Relaxed point defects in Ti4N3 (R-3m)

Each is one defect in a periodic cell, named by the atoms that it adds and removes. Nearby atoms may have rearranged, and its site needn't be the most stable one. Unless it was free, the lattice is the bulk crystal's, which may come from another functional.

One interstitial Ni atom (N39NiTi52), relaxed in r2SCAN with the lattice free:
92
Lattice="10.5001 2.5981 0 -18.0002 5.1962 0 -30.0003 8.6603 9.7193" pbc="T T T"
N -7.495 2.598 0.013
N -1.505 2.606 0.001
N 1.499 2.599 0.013
N 4.501 2.593 0.013
N -12.003 5.185 0.001
N -5.987 5.196 0.001
N -2.998 5.195 -0.001
Ti -9.001 3.449 1.238
Ti -19.499 6.055 1.214
Ti -16.485 6.066 1.238
Ti -10.493 6.063 1.214
Ti -7.503 6.065 1.214
Ti -12.009 8.668 1.238
Ti -5.999 3.465 1.259
Ti -3.001 3.465 1.255
Ti 0 3.461 1.259
Ti 3.002 3.463 1.273
Ti -13.497 6.061 1.259
Ti -4.495 6.062 1.255
Ti -1.499 6.057 1.255
N -10.526 4.317 2.447
N -7.473 4.319 2.447
N -12.02 6.91 2.447
N -8.998 6.927 2.376
N -5.975 6.909 2.447
N -20.995 6.957 2.447
N -18.003 6.954 2.447
N -13.498 4.324 2.474
N -4.494 4.332 2.474
N -1.503 4.331 2.474
N -24.001 6.931 2.472
N -14.994 6.927 2.472
N -16.501 9.521 2.472
Ti -8.999 5.09 3.513
Ti -17.908 5.247 3.513
Ti -10.589 7.846 3.513
Ti -14.992 5.201 3.643
Ti -12.017 5.184 3.629
Ti -5.979 5.185 3.629
Ti -25.502 7.787 3.642
Ti -22.507 7.795 3.643
Ti -19.499 7.815 3.629
Ti -16.491 7.793 3.642
Ti -13.502 7.799 3.642
Ti -17.996 10.383 3.643
Ti -20.999 10.391 3.651
Ni -8.998 6.927 4.859
Ti -16.48 6.072 6.089
Ti -26.998 8.637 6.089
Ti -23.99 8.657 6.075
Ti -20.995 8.665 6.076
Ti -18.001 8.668 6.075
Ti -14.999 8.659 6.067
Ti -12.018 8.669 6.089
Ti -31.505 11.251 6.075
Ti -22.495 11.251 6.076
Ti -19.506 11.257 6.076
Ti -19.498 6.166 6.205
Ti -28.59 11.205 6.205
Ti -25.408 11.204 6.205
N -31.503 9.525 7.246
N -22.496 9.521 7.246
N -19.496 9.529 7.246
N -16.494 9.523 7.243
N -13.503 9.522 7.243
N -32.999 12.129 7.243
N -21.024 6.937 7.271
N -28.494 9.498 7.271
N -25.502 9.496 7.271
N -35.971 12.135 7.271
N -30.022 12.141 7.271
N -26.999 12.123 7.342
N -23.977 12.141 7.271
Ti -20.999 10.391 8.445
Ti -25.496 7.791 8.463
Ti -33.001 10.391 8.459
Ti -30.012 10.386 8.48
Ti -26.998 10.397 8.504
Ti -23.988 10.382 8.48
Ti -17.997 10.393 8.459
Ti -40.498 12.988 8.459
Ti -37.496 13.003 8.48
Ti -34.498 12.993 8.463
Ti -31.502 12.988 8.463
Ti -28.494 12.986 8.504
Ti -25.504 12.987 8.504
N -34.494 11.267 9.717
N -22.498 11.261 9.705
N -19.496 11.255 9.705
N -44.992 13.846 9.717
N -39.002 13.854 9.705
N -30.01 13.854 9.717
